Relaxed surfaces of GaFeO3 (R3c)

Miller indices refer to the conventional cell with roughly a = 5.0 Å, c = 13.6 Å. A slab's termination, or an adsorbate's site, needn't be the most stable one. Unless it was free, the lattice is the bulk crystal's, which may come from another functional.

A (01-12) slab (6 Fe, 6 Ga and 18 O atoms), relaxed in r2SCAN+U with the first 10 atoms held:
30
Lattice="5.0313 0 0 0 5.3774 0 0 0 23.6988" pbc="T T F"
O 3.253 1.228 10.737
O 4.294 3.917 10.737
Fe 0 1.983 11.084
Fe 2.516 4.671 11.084
O 0.989 0.49 11.887
O 1.527 3.178 11.887
Ga 2.516 1.696 12.626
Ga 0 4.385 12.626
O 4.242 2.488 12.962
O 3.305 5.177 12.962
O 1.747 0.822 7.128
O 0.768 3.51 7.128
Fe 0.165 1.722 7.515
Fe 2.351 4.411 7.515
O 4.037 0.192 8.143
O 3.51 2.881 8.143
Ga 2.578 1.395 8.925
Ga 4.969 4.083 8.925
O 0.815 2.113 9.342
O 1.701 4.802 9.341
O 1.747 1.559 14.366
O 0.768 4.247 14.366
Fe 4.969 2.311 14.797
Fe 2.578 5 14.797
O 4.083 0.761 15.639
O 3.463 3.45 15.639
Ga 2.313 2.02 16.187
Ga 0.202 4.709 16.187
O 1.761 0.259 16.621
O 0.754 2.948 16.621

A (10-14) slab (16 Fe, 16 Ga and 48 O atoms), relaxed in r2SCAN+U with the first 36 atoms held:
80
Lattice="7.3641 0 0 0 10.0625 0 0 0 24.8502" pbc="T T F"
O 6.801 0.789 10.533
O 3.119 4.242 10.533
O 6.801 5.82 10.533
O 3.119 9.273 10.533
Fe 1.203 0 10.865
Fe 4.885 0 10.865
Fe 1.203 5.031 10.865
Fe 4.885 5.031 10.865
Ga 2.713 2.516 11.291
Ga 6.395 2.516 11.291
Ga 2.713 7.547 11.291
Ga 6.395 7.547 11.291
O 4.471 1.778 11.585
O 0.789 3.253 11.585
O 4.471 6.809 11.585
O 0.789 8.285 11.585
O 1.867 0.989 12.425
O 5.549 4.042 12.425
O 1.867 6.02 12.425
O 5.549 9.074 12.425
O 6.557 1.727 13.21
O 2.875 3.305 13.21
O 6.557 6.758 13.21
O 2.875 8.336 13.21
Fe 0.958 2.516 13.543
Fe 4.641 2.516 13.543
Fe 0.958 7.547 13.543
Fe 4.641 7.547 13.543
Ga 2.468 0 13.969
Ga 6.15 0 13.969
Ga 2.468 5.031 13.969
Ga 6.15 5.031 13.969
O 4.226 0.738 14.263
O 0.544 4.294 14.263
O 4.226 5.769 14.263
O 0.544 9.325 14.263
O 2.247 0.978 7.172
O 5.929 9.086 7.173
O 3.475 3.356 7.815
O 7.158 6.707 7.815
O 6.878 1.892 7.854
O 3.196 8.171 7.853
Fe 1.507 2.349 8.089
Fe 5.188 7.714 8.089
Fe 5.077 2.455 8.276
Fe 1.395 7.608 8.276
Ga 6.643 0.094 8.459
Ga 2.96 9.97 8.458
O 1.084 4.3 8.702
Ga 3.037 4.895 8.719
Ga 6.718 5.168 8.719
O 4.766 5.763 8.701
O 4.643 0.743 8.934
O 0.961 9.32 8.934
O 5.805 3.575 9.719
O 2.124 6.488 9.719
O 2.054 1.561 9.805
O 5.736 8.502 9.805
O 5.372 3.471 15.044
O 1.69 6.591 15.044
O 1.579 1.422 15.105
O 5.261 8.64 15.105
O 2.724 4.275 15.884
O 6.406 5.788 15.884
O 6.251 0.877 16.145
O 2.569 9.185 16.144
Fe 4.321 0.199 16.188
Fe 0.639 9.863 16.188
Fe 4.525 4.938 16.4
Fe 0.843 5.124 16.4
Ga 2.239 2.582 16.47
Ga 5.922 7.481 16.47
Ga 6.192 2.7 16.637
Ga 2.51 7.362 16.637
O 0.577 3.211 17.026
O 4.259 6.852 17.026
O 3.549 1.537 17.122
O 7.232 8.525 17.123
O 5.181 3.796 17.656
O 1.499 6.267 17.656

A (11-20) slab (10 Fe, 10 Ga and 30 O atoms), relaxed in r2SCAN+U:
50
Lattice="5.3774 0 0 0.67 7.3336 0 0 0 26.1804" pbc="T T F"
O 3.161 5.499 7.125
O 4.921 2.927 7.344
O 0.849 0.728 7.38
Fe 4.523 4.68 8.013
Fe 4.442 1.129 8.08
Ga 1.865 6.35 8.065
Ga 1.242 2.553 8.164
O 1.221 4.398 8.727
O 5.199 6.579 8.724
O 2.833 1.869 8.967
O 5.512 1.83 9.69
O 2.523 6.61 9.836
O 3.901 4.372 9.855
Fe 1.967 4.726 10.528
Ga 4.419 6.264 10.5
Fe 1.67 1.042 10.627
Ga 4.026 2.616 10.61
O 3.586 0.706 11.297
O 2.147 2.928 11.349
O 5.86 5.53 11.531
O 3.165 5.514 12.111
O 4.838 2.935 12.323
O 0.885 0.71 12.375
Fe 4.319 1.067 13.105
Ga 1.358 2.593 13.1
Fe 4.654 4.734 13.076
Ga 1.693 6.26 13.08
O 1.22 4.377 13.805
O 5.173 6.601 13.857
O 2.829 1.847 14.069
O 5.525 1.863 14.649
O 2.482 6.595 14.831
O 3.921 4.372 14.883
Fe 2.005 4.709 15.553
Ga 4.361 6.282 15.571
Fe 1.632 1.058 15.653
Ga 4.084 2.597 15.681
O 3.566 0.705 16.326
O 2.188 2.943 16.345
O 5.847 5.496 16.49
O 3.17 5.536 17.212
O 0.887 0.73 17.453
O 4.864 2.912 17.457
Ga 1.578 6.219 18.016
Ga 1.531 2.683 18.116
Fe 4.778 4.795 18.101
Fe 4.189 1.012 18.168
O 1.186 4.394 18.799
O 5.257 6.592 18.837
O 2.828 1.831 19.055

A (0001) slab (6 Fe, 6 Ga and 18 O atoms), relaxed in r2SCAN+U with the first 10 atoms held:
30
Lattice="5.0313 0 0 -2.5156 4.3572 0 0 0 27.1242" pbc="T T F"
Ga 0 2.905 11.595
O -0.738 1.337 12.444
O 1.727 3.05 12.444
O -0.989 4.328 12.444
Fe 2.516 1.452 13.266
Ga 0 0 13.858
O 3.305 0.145 14.706
O 0.989 1.423 14.706
O 3.253 2.789 14.706
Fe 0 2.905 15.529
Ga 0 0 7.807
O 1.766 0.089 7.901
O 4.071 1.484 7.901
O 1.71 2.783 7.901
Fe 0 2.905 8.787
Ga 2.516 1.452 9.149
O 0.8 1.568 10.157
O -1.558 2.881 10.157
O 0.758 4.266 10.157
Fe 0 0 11.032
Ga 2.516 1.452 16.112
O -0.792 1.569 16.98
O 1.553 2.887 16.98
O -0.761 4.258 16.98
Fe 0 0 17.988
Ga 0 2.905 18.303
O 0.73 1.414 19.233
O -1.656 3.018 19.233
O 0.926 4.282 19.233
Fe 2.516 1.452 19.517
